Relaxed crystal structures

C2O (Cmcm), relaxed in r2SCAN+D4:
{"group": "Cmcm", "cell": {"a": 2.565, "b": 13.862, "c": 2.337}, "sites": [["C", "4c", 0, 0.0328, 0.25], ["C", "4c", 0, 0.5967, 0.25], ["O", "4c", 0, 0.3442, 0.25]]}
